Relaxed crystal structures

ZrMn2C2 (P-3m1), relaxed in r2SCAN:
{"group": "P-3m1", "cell": {"a": 3.306, "c": 5.748}, "sites": [["Zr", "1a", 0, 0, 0], ["Mn", "2d", "1/3", "2/3", 0.3664], ["C", "2d", "1/3", "2/3", 0.7324]]}

MnAg4 (P-3m1), relaxed in r2SCAN:
{"group": "P-3m1", "cell": {"a": 2.898, "c": 11.71}, "sites": [["Mn", "1a", 0, 0, 0], ["Ag", "2d", "1/3", "2/3", 0.1947], ["Ag", "2d", "1/3", "2/3", 0.6017]]}

La4Mn (P-3m1), relaxed in r2SCAN:
{"group": "P-3m1", "cell": {"a": 3.752, "c": 14.155}, "sites": [["Mn", "1a", 0, 0, 0], ["La", "2d", "1/3", "2/3", 0.168], ["La", "2d", "1/3", "2/3", 0.6086]]}

La4Mn (P-3m1), relaxed in PBE:
{"group": "P-3m1", "cell": {"a": 3.715, "c": 13.799}, "sites": [["Mn", "1a", 0, 0, 0], ["La", "2d", "1/3", "2/3", 0.1607], ["La", "2d", "1/3", "2/3", 0.6115]]}

Ca4Mn (P-3m1), relaxed in r2SCAN:
{"group": "P-3m1", "cell": {"a": 3.859, "c": 14.334}, "sites": [["Mn", "1a", 0, 0, 0], ["Ca", "2d", "1/3", "2/3", 0.1576], ["Ca", "2d", "1/3", "2/3", 0.613]]}

MnHg4 (C2/m), relaxed in r2SCAN:
{"group": "C2/m", "cell": {"a": 5.817, "b": 3.397, "c": 11.491, "beta": 91.25}, "sites": [["Mn", "2a", 0, 0, 0], ["Hg", "4i", 0.2257, 0, 0.3922], ["Hg", "4i", 0.3339, 0, 0.8204]]}

MnAg2Hg2 (C2/m), relaxed in r2SCAN:
{"group": "C2/m", "cell": {"a": 5.152, "b": 3.135, "c": 12.401, "beta": 100.09}, "sites": [["Mn", "2a", 0, 0, 0], ["Ag", "4i", 0.2765, 0, 0.8222], ["Hg", "4i", 0.4708, 0, 0.3796]]}

Lu4Mn (P-3m1), relaxed in r2SCAN:
{"group": "P-3m1", "cell": {"a": 3.418, "c": 13.093}, "sites": [["Mn", "1a", 0, 0, 0], ["Lu", "2d", "1/3", "2/3", 0.178], ["Lu", "2d", "1/3", "2/3", 0.6069]]}

MnPb4 (P-3m1), relaxed in r2SCAN:
{"group": "P-3m1", "cell": {"a": 3.452, "c": 13.658}, "sites": [["Mn", "1a", 0, 0, 0], ["Pb", "2d", "1/3", "2/3", 0.1686], ["Pb", "2d", "1/3", "2/3", 0.6071]]}

MnHg2Tl2 (C2/m), relaxed in r2SCAN:
{"group": "C2/m", "cell": {"a": 5.609, "b": 3.619, "c": 12.257, "beta": 92.58}, "sites": [["Mn", "2a", 0, 0, 0], ["Hg", "4i", 0.3361, 0, 0.8328], ["Tl", "4i", 0.3, 0, 0.3792]]}

Ac4Mn (P-3m1), relaxed in r2SCAN:
{"group": "P-3m1", "cell": {"a": 4.019, "c": 14.84}, "sites": [["Mn", "1a", 0, 0, 0], ["Ac", "2d", "1/3", "2/3", 0.1611], ["Ac", "2d", "1/3", "2/3", 0.61]]}

MnAu4 (P-3m1), relaxed in r2SCAN:
{"group": "P-3m1", "cell": {"a": 2.941, "c": 11.489}, "sites": [["Mn", "1a", 0, 0, 0], ["Au", "2d", "1/3", "2/3", 0.1854], ["Au", "2d", "1/3", "2/3", 0.6045]]}

MnAg4 (P-3m1), relaxed in PBE:
{"group": "P-3m1", "cell": {"a": 2.899, "c": 11.848}, "sites": [["Mn", "1a", 0, 0, 0], ["Ag", "2d", "1/3", "2/3", 0.1921], ["Ag", "2d", "1/3", "2/3", 0.6024]]}
